Relaxed surfaces of Mg2LuSbO6 (R3)

Miller indices refer to the conventional cell with roughly a = 5.3 Å, c = 14.2 Å. A slab's termination, or an adsorbate's site, needn't be the most stable one. Unless it was free, the lattice is the bulk crystal's, which may come from another functional.

A (0001) slab (3 Lu, 6 Mg, 18 O and 3 Sb atoms), relaxed in r2SCAN with the first 10 atoms held:
30
Lattice="5.2787 0 0 -2.6393 4.5715 0 0 0 28.7798" pbc="T T F"
Lu 0 3.048 12.375
O 1.522 0.067 13.272
O 4.459 1.284 13.272
O 1.937 3.22 13.272
Mg 2.639 1.524 14.117
Sb 0 0 14.596
O 3.545 0.12 15.549
O 0.971 1.441 15.549
O 3.402 3.01 15.549
Mg 0 3.048 16.405
O 2.027 0.087 8.489
O 4.189 1.712 8.489
O 1.702 2.772 8.489
Lu 0 0 8.799
Mg 0 3.048 9.364
Sb 2.639 1.524 9.665
O 0.845 1.5 10.656
O -1.763 3.09 10.656
O 0.918 4.553 10.656
Mg 0 0 11.833
Lu 2.639 1.524 17.246
O -0.672 1.668 17.975
O 1.531 3.156 17.975
O -0.859 4.319 17.975
Mg 0 0 19.146
Sb 0 3.048 19.32
O 0.798 1.552 20.254
O -1.694 3.104 20.254
O 0.896 4.487 20.254
Mg 2.639 1.524 20.708

A (10-14) slab (8 Lu, 16 Mg, 48 O and 8 Sb atoms), relaxed in r2SCAN with the first 34 atoms held:
80
Lattice="7.7303 0 0 0 10.5573 0 0 0 26.4867" pbc="T T F"
O 2.497 4.373 11.244
O 2.497 9.652 11.244
Mg 0.509 0 11.51
Mg 0.509 5.279 11.51
Mg 4.32 0 11.58
Mg 4.32 5.279 11.58
Lu 5.967 2.639 11.946
Lu 5.967 7.918 11.946
Sb 2.005 2.639 12.07
Sb 2.005 7.918 12.07
O 3.823 1.876 12.278
O 0.178 3.459 12.324
O 3.823 7.155 12.278
O 0.178 8.737 12.324
O 1.138 1.117 13.072
O 1.138 6.396 13.072
O 5.06 4.308 13.243
O 5.06 9.587 13.243
O 2.257 3.342 13.945
O 2.257 8.621 13.945
O 6.102 1.734 14.056
O 6.102 7.012 14.056
Mg 4.114 2.639 14.321
Mg 4.114 7.918 14.321
Mg 0.194 2.639 14.392
Mg 0.194 7.918 14.392
Lu 1.841 0 14.758
Lu 1.841 5.279 14.758
Sb 5.61 0 14.881
Sb 5.61 5.279 14.881
O 3.783 0.819 15.135
O 7.427 4.516 15.09
O 3.783 6.098 15.135
O 7.427 9.794 15.09
O 5.528 4.362 7.67
O 6.828 1.683 8.342
O 2.579 3.193 8.346
O 2.609 8.507 8.356
Mg 4.591 2.82 8.491
O 6.563 7.114 8.512
Mg 4.466 7.842 8.793
Mg 0.704 2.707 8.865
Mg 0.638 7.904 8.92
O 4.331 0.839 9.04
Lu 2.417 5.059 9.199
Sb 6.103 5.307 9.198
Lu 2.42 10.389 9.189
Sb 6.189 0.133 9.254
O 0.256 4.599 9.379
O 0.242 9.8 9.381
O 4.231 6.093 9.541
O 5.184 9.133 10.131
O 5.242 3.731 10.255
O 1.442 1.603 10.431
O 1.452 6.911 10.44
O 6.336 0.693 11.103
O 6.365 5.975 11.106
O 4.871 8.976 15.783
O 1.02 1.722 15.945
O 4.762 3.717 15.877
O 0.9 6.92 15.952
O 6.07 0.803 16.661
O 5.743 5.957 16.827
O 1.965 4.444 16.873
O 1.904 9.597 16.952
Mg 3.733 5.535 17.089
Mg 7.607 5.323 17.25
Mg 0.037 10.523 17.216
Lu 5.391 2.503 17.492
Sb 1.415 2.692 17.58
Sb 1.332 7.811 17.643
O 3.234 7.273 17.848
Lu 5.183 8.401 17.765
O 7.351 3.436 17.903
O 7.344 8.749 17.941
O 3.302 2.306 18.041
Mg 2.871 0.277 18.308
O 1.033 1.095 18.579
O 0.703 6.371 18.682
O 4.474 9.999 18.777

A (11-20) slab (4 Lu, 8 Mg, 24 O and 4 Sb atoms), relaxed in r2SCAN with the first 16 atoms held:
40
Lattice="5.6475 0 0 0.7135 7.6973 0 0 0 25.246" pbc="T T F"
O 2.323 3.584 10.557
O 0.901 5.803 10.674
Lu 2.52 1.615 11.377
Mg 5.913 3.79 11.377
Sb 2.745 5.379 11.377
Mg 6.345 7.687 11.377
O 2.705 7.208 12.14
O 0.432 1.944 12.282
O 4.325 4.68 12.347
O 1.667 4.608 12.899
O 5.504 7.432 13.197
O 3.368 1.954 13.313
Sb 5.212 1.531 14.016
Mg 3.164 3.838 14.016
Lu 5.7 5.464 14.016
Mg 3.446 7.639 14.016
O 3.501 2.294 7.814
O 2.076 5.487 7.853
O 5.094 7.426 7.982
Mg 3.085 7.123 8.45
Sb 4.945 1.488 8.743
Mg 3.052 3.98 8.703
Lu 5.863 5.531 8.697
O 5.361 3.396 9.325
O 1.054 0.746 9.386
O 3.785 5.761 9.785
O 4.189 0.913 10.408
O 5.117 3.376 14.743
O 3.577 5.795 14.806
O 1.173 0.832 14.937
O 4.128 0.757 15.552
O 2.194 3.643 15.805
O 0.794 5.759 16.174
Sb 2.762 5.44 16.536
Mg 0.036 0.102 16.678
Lu 2.39 1.671 16.667
Mg 5.631 3.697 16.691
O 2.699 7.224 17.271
O 0.467 1.933 17.389
O 4.034 4.51 17.566

A (01-12) slab (3 Lu, 6 Mg, 18 O and 3 Sb atoms), relaxed in r2SCAN with the first 10 atoms held:
30
Lattice="5.2787 0 0 0 5.6475 0 0 0 25.3808" pbc="T T F"
O 0.763 2.705 11.469
O 1.82 5.504 11.693
Mg 0 0.697 11.947
Mg 2.639 3.446 11.899
O 4.161 4.847 12.717
O 3.61 1.858 12.79
Sb 2.639 0.278 13.489
Lu 0 3.233 13.573
O 0.906 1.145 13.902
O 1.937 4.081 13.912
O 3.467 4.999 7.815
O 4.327 2.19 7.916
Mg 5.144 0.285 8.128
Mg 2.668 3.21 8.15
O 1.474 1.661 8.768
O 0.952 4.308 8.898
Lu 2.639 0.072 9.633
Sb 5.233 2.734 9.589
O 4.582 0.88 10.133
O 3.531 3.581 10.148
O 3.394 0.241 15.383
O 4.415 2.971 15.553
Mg 0.038 0.938 15.706
Mg 2.583 3.821 15.791
O 1.491 2.317 16.657
O 0.963 5.014 16.696
Sb 5.165 3.408 17.304
Lu 2.728 0.682 17.381
O 3.52 4.359 17.732
O 4.512 1.657 17.922

A (2-1-16) slab (6 Lu, 12 Mg, 36 O and 6 Sb atoms), relaxed in r2SCAN with the first 20 atoms held:
60
Lattice="7.7303 0 0 -3.6045 8.4024 0 0 0 24.7832" pbc="T T F"
O 5.06 0.382 11.248
Lu -1.764 4.218 11.234
O 2.497 6.086 11.153
O 3.823 3.388 11.292
Sb 2.005 4.176 11.35
O -1.348 7.639 11.586
Mg 0.509 6.851 11.706
O 1.138 2.407 11.786
Mg 4.32 6.828 11.772
O 0.178 4.864 11.864
O 6.102 2.658 12.919
Lu 1.841 0.79 13.001
O 5.06 5.356 13.015
Sb 5.61 0.748 13.117
O 3.823 8.362 13.058
O 2.257 4.211 13.353
Mg 0.194 3.399 13.539
Mg 4.114 3.423 13.472
O 3.783 1.436 13.63
O 1.138 7.381 13.552
O 0.262 2.06 7.617
O -1.054 4.514 7.601
O 4.301 3.391 7.798
O -2.174 7.234 7.779
Lu 2.298 2.589 7.915
Sb 6.176 2.684 7.915
Mg 4.605 5.465 8
O 2.55 5.86 8.004
O 5.335 0.948 8.186
Mg 0.636 5.313 8.336
Lu 2.395 7.536 9.266
O 2.527 1.144 9.387
O 1.418 3.737 9.478
O 0.228 6.864 9.511
Sb -1.643 7.559 9.557
O 6.328 2.659 9.859
O 5.223 5.781 10.016
Mg 0.433 1.82 10.051
Mg 4.35 1.751 10.119
O -3.458 8.284 10.108
O 0.981 1.982 14.747
O -1.643 7.612 14.694
O -0.332 4.852 14.783
Lu 1.744 5.844 14.791
Sb -2.101 5.703 14.899
O 5.927 0.817 15.153
O 4.706 3.888 15.274
O 3.761 6.396 15.387
Mg -3.548 8.367 15.352
Mg 0.079 8.321 15.602
Lu 5.541 2.373 16.437
O 0.822 6.743 16.452
Sb 1.481 2.276 16.622
O 3.424 1.705 16.699
O 2.038 4.185 16.727
Mg 3.811 5.041 16.823
O -1.987 5.487 16.917
Mg -0.044 5.074 16.974
O 0.817 0.579 17.09
O -0.284 3.083 17.195

A (11-26) slab (6 Lu, 12 Mg, 36 O and 6 Sb atoms), relaxed in r2SCAN with the first 28 atoms held:
60
Lattice="7.7303 0 0 -3.6045 8.4024 0 0 0 26.7448" pbc="T T F"
Lu 2.362 7.646 10.957
O 6.383 1.34 11.075
O 5.264 3.729 11.153
O 1.455 0.665 12.059
O 0.218 3.279 12.155
Mg 0.715 5.281 12.185
O -1.108 6.247 12.198
Mg 4.635 5.305 12.251
O 4.304 1.773 12.642
Sb 6.131 2.63 12.607
Lu 2.362 2.671 12.723
O 2.778 4.769 12.841
O 1.659 7.157 12.919
O 5.581 4.093 13.826
O 4.344 6.707 13.921
Mg 0.715 0.307 13.951
Mg 4.635 0.33 14.018
O 6.623 1.273 13.965
O 0.699 5.201 14.408
Sb 2.527 6.058 14.373
Lu -1.243 6.099 14.489
O -0.826 8.197 14.607
O 1.659 2.183 14.686
O 1.976 7.521 15.592
O 4.344 1.733 15.688
Mg 4.841 3.735 15.718
O 3.018 4.701 15.731
Mg 1.031 3.758 15.784
O 1.279 5.231 7.653
O 3.915 4.662 8.697
Mg 0.704 6.814 8.713
Mg 4.179 6.93 8.778
O 2.425 7.683 8.846
Sb 1.978 4.253 9.103
O 0.183 3.299 9.172
O -1.252 6.288 9.221
Lu -1.703 4.298 9.252
O 1.111 0.191 9.375
O 2.53 2.777 10.346
Mg 0.535 1.784 10.366
O 1.446 5.594 10.406
O 0.209 8.251 10.396
Mg 4.251 1.77 10.583
Sb -1.612 7.605 10.794
O 4.324 6.674 10.889
Lu 6.47 1.121 16.148
Sb 2.535 1.092 16.203
O 0.669 0.274 16.343
O -0.839 3.214 16.445
O -2.062 5.646 16.386
O 2.076 2.645 17.286
Mg 1.165 7.044 17.443
O -0.484 8.148 17.457
O 0.694 5.084 17.573
Mg -2.682 7.17 17.719
Sb -1.222 4.649 17.832
Lu 2.924 4.584 17.936
O 4.842 3.638 17.968
O 3.06 6.699 18.066
O -1.657 5.971 19.078

A (2-1-13) slab (5 Lu, 10 Mg, 30 O and 5 Sb atoms), relaxed in r2SCAN with the first 15 atoms held:
50
Lattice="5.6475 0 0 2.467 8.8038 0 0 0 26.4268" pbc="T T F"
O 1.991 0.9 11.135
O 2.899 4.021 11.192
Lu 4.987 3.35 11.884
Mg 5.2 6.456 12.235
O 7.257 5.809 12.779
O 0.187 0.196 13.04
Sb 2.031 1.013 13.114
O 0.953 2.719 13.142
O 3.612 2.192 13.318
Mg 2.451 4.061 13.346
O 4.458 4.956 13.443
O 5.366 8.077 13.5
Lu 7.454 7.406 14.192
Mg 5.2 1.708 14.543
O 1.61 1.061 15.087
O 3.922 0.809 7.924
Mg 3.118 6.973 8.176
O 1.349 2.668 8.272
O 4.982 6.758 8.251
O 4.503 3.53 8.417
Sb 5.383 1.783 8.613
Mg 5.702 5.04 8.703
O 2.108 5.468 8.903
O 3.124 8.785 8.893
Mg 2.769 3.487 9.19
Lu 5.309 8.527 9.395
O 4.909 1.705 10.497
O 5.875 4.939 10.757
O 6.666 7.502 10.798
Sb 2.047 5.797 10.864
Mg 2.639 8.767 11
O 3.626 6.91 11.074
O 2.607 4.228 15.386
Sb 4.443 4.964 15.429
Mg 4.927 8.133 15.492
O 5.961 6.236 15.619
O 4.433 0.218 15.663
O 5.288 3.252 15.816
O 3.351 6.803 15.79
Lu 1.899 2.501 16.764
Mg 1.725 5.497 16.8
O 4.083 5.006 17.495
O 5.153 8.414 17.51
Sb 4.476 0.369 17.579
O 0.423 1.339 17.936
Mg 5.078 3.334 17.925
O 3.581 2.026 18.033
O 1.196 4.089 17.959
Lu 3.902 6.956 18.073
O 7.542 7.421 18.229

A (10-17) slab (6 Lu, 12 Mg, 36 O and 6 Sb atoms), relaxed in r2SCAN with the first 24 atoms held:
60
Lattice="5.2787 0 0 -2.6393 11.6784 0 0 0 27.185" pbc="T T F"
O 1.82 6.522 11.625
Lu 2.639 4.546 11.726
Mg 0 2.859 11.767
O 0.906 1.009 11.88
O -1.117 7.633 12.12
O 3.402 2.545 12.565
Mg 2.639 10.823 12.616
O 1.937 8.93 12.698
Sb 2.639 0.731 12.8
O 0.971 3.978 13.203
O -0.819 10.697 13.486
Mg 2.639 7.035 13.628
Lu 0 8.721 13.588
O 3.545 5.185 13.741
O 4.161 0.13 13.982
O 0.763 6.72 14.426
Mg 2.639 3.32 14.478
O 1.937 1.427 14.559
Sb 0 4.906 14.661
O -1.669 8.153 15.065
O 4.459 3.194 15.347
Lu 0 1.218 15.449
Mg 0 11.21 15.489
O 0.906 9.36 15.603
O 0.812 2.405 8.108
O 3.557 4.105 8.222
Mg 2.691 5.801 8.491
O 0.805 5.582 8.772
Mg 2.648 2.317 8.916
O 2.301 0.304 9.118
Sb -0.014 3.84 9.115
O 3.518 7.264 9.465
Lu 0.33 0.561 9.693
O 4.355 2.265 10.027
O 0.926 8.58 10.048
Mg 0.028 10.33 10.102
O 1.517 3.353 10.428
Mg 0.006 6.706 10.407
O -1.911 10.07 10.637
O -0.723 4.768 10.846
Sb 2.628 8.228 10.891
O 1.013 11.42 11.485
O 1.503 4.314 15.904
Mg -0.019 7.484 16.249
O -1.67 10.835 16.506
O -0.662 5.56 16.55
Sb 2.628 9.006 16.606
O 3.516 0.573 17.022
Mg -0.223 3.627 17.236
Lu 2.64 5.483 17.166
O 1.713 7.342 17.196
O 0.853 1.993 17.553
O -1.098 8.37 17.688
O 3.183 3.585 18.118
Lu -0.138 10.135 18.207
O 1.926 9.942 18.267
Sb 2.618 1.699 18.421
Mg 5.165 0.221 18.456
O 1.687 0.122 19.199
O 4.066 1.405 19.571
